Relaxed crystal structures

Ba3Pd4P4 (Pmmm), relaxed in r2SCAN:
{"group": "Pmmm", "cell": {"a": 4.261, "b": 4.514, "c": 12.392}, "sites": [["Ba", "1a", 0, 0, 0], ["Ba", "2s", 0.5, 0, 0.2948], ["Pd", "1c", 0, 0, 0.5], ["Pd", "1h", 0.5, 0.5, 0.5], ["Pd", "2r", 0, 0.5, 0.1921], ["P", "2r", 0, 0.5, 0.3934], ["P", "2t", 0.5, 0.5, 0.0931]]}

BaThPd2P2 (P63/mmc), relaxed in r2SCAN:
{"group": "P6_3/mmc", "cell": {"a": 4.303, "c": 16.666}, "sites": [["Ba", "2b", 0, 0, 0.25], ["Th", "2a", 0, 0, 0], ["Pd", "4f", "1/3", "2/3", 0.1136], ["P", "4f", "1/3", "2/3", 0.6072]]}

BaThPd2P2 (P-3m1), relaxed in r2SCAN:
{"group": "P-3m1", "cell": {"a": 4.296, "c": 8.352}, "sites": [["Th", "1a", 0, 0, 0], ["Ba", "1b", 0, 0, 0.5], ["Pd", "2d", "1/3", "2/3", 0.2275], ["P", "2d", "1/3", "2/3", 0.7856]]}

BaPd2P4 (I4/mmm), relaxed in r2SCAN:
{"group": "I4/mmm", "cell": {"a": 6.845, "c": 5.962}, "sites": [["Ba", "2a", 0, 0, 0], ["Pd", "4d", 0, 0.5, 0.25], ["P", "8j", 0.2732, 0.5, 0]]}
